Relaxed structures from a DFT study of As on Si's site next to interstitial H in SiC (P63mc)

They can include metastable forms and reference structures, such as a clean host or a free molecule. Learned potentials proposed many of the starting structures, and made any amorphous part.

A periodic cell (AsC80HSi79), relaxed in r2SCAN:
161
Lattice="-6.1558 10.6621 0 7.6947 -2.6655 -10.0771 -12.3115 -5.3311 0" pbc="T T T"
Si -6.171 -0.015 -10.073
Si -3.061 -0.016 -10.072
Si -7.726 2.651 -10.075
As -4.616 2.706 -10.054
Si -1.509 2.653 -10.073
Si -0.012 5.334 -10.075
Si 0.061 -5.338 -10.038
Si -3.138 5.327 -10.037
H -4.618 4.484 -9.412
C -6.157 -5.328 -8.189
C -3.087 -5.331 -8.187
C -7.696 -2.667 -8.189
C -4.618 -2.664 -8.189
C -1.542 -2.658 -8.187
C 1.538 -2.664 -8.187
C 4.62 -2.655 -8.187
C -9.233 0 -8.188
C -6.161 -0.006 -8.188
C -3.074 -0.004 -8.188
C 0 0.003 -8.187
C 3.077 0.002 -8.188
C -10.774 2.666 -8.187
C -7.696 2.667 -8.188
C -1.539 2.668 -8.186
C 1.539 2.667 -8.188
C 0.008 5.331 -8.186
C -4.616 2.624 -8.122
C -6.201 5.362 -8.149
C -3.033 5.364 -8.147
Si -4.622 -6.218 -7.56
Si -6.156 -3.553 -7.559
Si -3.078 -3.553 -7.558
Si -7.7 -0.894 -7.557
Si -4.617 -0.891 -7.557
Si -1.537 -0.89 -7.556
Si 1.537 -0.889 -7.558
Si 4.617 -0.884 -7.56
Si -9.238 1.776 -7.556
Si 0.003 1.778 -7.554
Si 3.076 1.777 -7.558
Si 1.54 4.444 -7.556
Si -4.617 4.473 -7.624
Si -0.003 7.109 -7.557
Si -0.01 -3.541 -7.544
Si -6.179 1.758 -7.538
Si -3.056 1.758 -7.535
Si -7.707 4.452 -7.548
Si -1.528 4.453 -7.544
Si -3.069 7.123 -7.545
C -7.697 -6.217 -5.663
C -9.235 -3.553 -5.664
C -6.157 -3.553 -5.664
C -3.078 -3.553 -5.664
C -10.772 -0.888 -5.661
C -7.696 -0.887 -5.664
C -4.618 -0.885 -5.664
C -1.542 -0.887 -5.661
C 1.534 -0.887 -5.665
C -12.314 1.777 -5.661
C -9.235 1.776 -5.662
C -6.161 1.78 -5.658
C -3.075 1.777 -5.652
C 0 1.778 -5.66
C -10.775 4.443 -5.663
C -7.699 4.44 -5.658
C -4.618 4.444 -5.683
C -1.535 4.44 -5.653
C -6.157 7.116 -5.652
C -3.081 7.116 -5.653
Si -6.157 -5.331 -5.044
Si -10.772 -2.664 -5.036
Si -7.696 -2.663 -5.042
Si -4.616 -2.663 -5.042
Si -1.54 -2.664 -5.034
Si -12.311 0 -5.035
Si -9.234 -0.001 -5.036
Si -6.156 0.003 -5.04
Si -3.078 -0.001 -5.032
Si -0.002 0.001 -5.038
Si 3.072 0 -5.047
Si -10.774 2.665 -5.042
Si -7.698 2.668 -5.034
Si -4.617 2.679 -5.044
Si -1.535 2.667 -5.03
Si -9.231 5.33 -5.045
Si -6.149 5.329 -5.048
Si -3.085 5.329 -5.047
Si -4.619 8 -5.033
Si -1.542 7.998 -5.039
C -9.242 -5.335 -3.162
C -7.694 -2.664 -3.155
C -4.618 -2.663 -3.155
C -6.156 0.007 -3.161
C -10.77 2.662 -3.152
C -4.617 2.668 -3.153
C -9.228 5.328 -3.161
C -6.155 5.331 -3.153
C -3.078 5.331 -3.152
C -10.771 -2.666 -3.147
C -12.31 -0.001 -3.147
C -9.232 -0.003 -3.148
C -3.08 -0.002 -3.146
C -0.003 -0.001 -3.149
C -13.852 2.664 -3.15
C -7.695 2.665 -3.148
C -1.538 2.664 -3.144
C -12.312 5.329 -3.147
C -7.699 7.997 -3.145
C -4.619 7.997 -3.145
Si -7.708 -4.444 -2.552
Si -10.76 6.22 -2.551
Si -10.777 -4.443 -2.522
Si -12.309 -1.779 -2.516
Si -9.23 -1.78 -2.507
Si -6.155 -1.765 -2.527
Si -3.082 -1.779 -2.505
Si -13.851 0.885 -2.522
Si -10.769 0.884 -2.518
Si -7.693 0.888 -2.518
Si -4.617 0.891 -2.52
Si -1.541 0.886 -2.515
Si -12.31 3.545 -2.535
Si -15.392 3.552 -2.522
Si -9.231 3.553 -2.522
Si -6.154 3.555 -2.52
Si -3.078 3.555 -2.52
Si -7.691 6.219 -2.523
Si -4.617 6.218 -2.521
Si -6.159 8.884 -2.515
C -6.156 -1.726 -0.657
C -13.909 6.214 -0.662
C -10.714 6.217 -0.66
C -10.779 -4.444 -0.626
C -12.308 -1.78 -0.622
C -9.216 -1.789 -0.616
C -13.849 0.884 -0.625
C -10.769 0.882 -0.624
C -7.696 0.894 -0.624
C -4.614 0.897 -0.625
C -1.543 0.886 -0.622
C -15.393 3.547 -0.624
C -12.31 3.519 -0.634
C -9.231 3.55 -0.625
C -6.154 3.555 -0.624
C -3.076 3.555 -0.625
C -7.688 6.22 -0.625
C -4.615 6.217 -0.625
C -9.251 8.875 -0.615
C -6.16 8.883 -0.621
Si -10.762 -2.664 0.001
Si -12.309 -0.005 0
Si -9.226 -0.013 0.001
Si -6.155 0.015 -0.005
Si -3.084 -0.008 0
Si -0.007 -0.001 0.001
Si -7.691 2.663 0.001
Si -4.614 2.667 0
Si -1.538 2.664 -0.001
Si -6.152 5.33 0
Si -3.079 5.328 -0.001
Si -4.625 7.991 0.001
